Relaxed surfaces of Ta13GaBi4Cs (P2/m)

Miller indices refer to the conventional cell with roughly a = 4.7 Å, b = 4.7 Å, c = 40.9 Å, beta = 93.3°. A slab's termination, or an adsorbate's site, needn't be the most stable one. Unless it was free, the lattice is the bulk crystal's, which may come from another functional.

A (001) slab (16 Bi, 4 Cs, 4 Ga and 52 Ta atoms), relaxed in r2SCAN with the first 66 atoms held:
76
Lattice="6.7061 0 0 0.0165 6.7061 0 0 0 57.1127" pbc="T T F"
Ta 2.966 2.958 13.358
Ta 6.319 2.958 13.363
Ta 2.974 6.311 13.363
Ta 6.327 6.311 13.358
Ta 1.285 1.282 14.832
Ta 4.638 1.282 14.842
Ta 1.293 4.635 14.842
Ta 4.647 4.635 14.832
Ta 2.966 2.959 16.417
Ta 6.319 2.958 16.415
Ta 2.974 6.311 16.415
Ta 6.327 6.312 16.417
Ga 1.285 1.282 18.044
Ta 4.638 1.282 18.046
Ta 1.293 4.635 18.046
Ga 4.646 4.635 18.044
Ta 2.966 2.958 19.664
Ta 6.319 2.958 19.652
Ta 2.974 6.311 19.652
Ta 6.327 6.311 19.664
Ta 4.638 1.282 21.245
Ta 1.293 4.635 21.245
Ta 1.285 1.282 21.263
Ta 4.646 4.635 21.263
Ta 2.965 2.958 22.84
Ta 6.327 6.311 22.84
Ta 6.318 2.958 22.866
Ta 2.974 6.311 22.866
Ta 1.285 1.281 24.523
Ta 4.638 1.281 24.497
Ta 1.293 4.634 24.497
Ta 4.646 4.634 24.523
Ta 2.965 2.958 26.1
Ta 6.318 2.958 26.118
Ta 2.973 6.311 26.118
Ta 6.326 6.311 26.1
Ta 1.284 1.281 27.699
Ta 4.637 1.281 27.711
Ta 1.293 4.634 27.711
Ta 4.646 4.634 27.699
Ga 2.965 2.957 29.319
Ta 6.318 2.958 29.317
Ta 2.973 6.311 29.317
Ga 6.326 6.311 29.319
Ta 1.284 1.281 30.946
Ta 4.637 1.281 30.948
Ta 1.293 4.634 30.948
Ta 4.645 4.634 30.946
Ta 2.965 2.957 32.531
Ta 6.318 2.958 32.521
Ta 2.973 6.311 32.521
Ta 6.326 6.31 32.531
Ta 1.284 1.281 34.005
Ta 4.637 1.281 34
Ta 1.293 4.634 34
Ta 4.645 4.634 34.005
Bi 2.964 2.957 35.943
Bi 6.319 2.958 35.949
Bi 2.974 6.311 35.949
Bi 6.326 6.31 35.943
Cs 1.283 1.28 39.173
Cs 4.644 4.633 39.173
Bi 3.068 3.06 42.504
Bi 6.691 3.33 42.496
Bi 6.429 6.413 42.504
Bi 3.346 6.683 42.496
Cs 6.326 6.311 8.503
Bi 1.297 1.294 11.427
Bi 4.625 1.295 11.421
Bi 1.307 4.621 11.421
Bi 4.634 4.623 11.428
Bi 6.385 3.048 45.576
Bi 3.342 3.334 45.561
Bi 3.064 6.378 45.576
Bi 6.641 6.625 45.583
Cs 1.725 1.721 48.574

A (001) slab (8 Bi, 2 Cs, 2 Ga and 26 Ta atoms), relaxed in r2SCAN with the first 29 atoms held:
38
Lattice="4.7361 0 0 0 4.7477 0 0 0 53.8888" pbc="T T F"
Ta 2.368 1.815 13.191
Ta 0 4.189 13.193
Ga 0 1.815 14.82
Ta 2.368 4.189 14.822
Ta 2.368 1.815 16.428
Ta 0 4.189 16.44
Ta 0 1.815 18.039
Ta 2.368 4.189 18.021
Ta 2.368 1.815 19.642
Ta 0 4.188 19.616
Ta 0 1.814 21.299
Ta 2.368 4.188 21.273
Ta 2.368 1.814 22.894
Ta 0 4.188 22.876
Ta 0 1.814 24.475
Ta 2.368 4.188 24.487
Ta 2.368 1.814 26.093
Ga 0 4.188 26.095
Ta 0 1.814 27.722
Ta 2.368 4.188 27.725
Ta 2.368 1.814 29.297
Ta 0 4.188 29.307
Ta 0 1.814 30.781
Ta 2.368 4.188 30.776
Bi 2.368 1.815 32.725
Bi 0 4.187 32.719
Cs 0 1.812 35.949
Bi 2.368 2.341 39.272
Bi 0 4.333 39.28
Bi 0 1.815 8.163
Bi 2.368 4.188 8.153
Ta 2.368 1.816 10.141
Ta 0 4.189 10.141
Ta 0 1.815 11.607
Ta 2.368 4.189 11.622
Bi 2.368 1.927 42.364
Bi 0 4.664 42.35
Cs 0 2.435 45.463
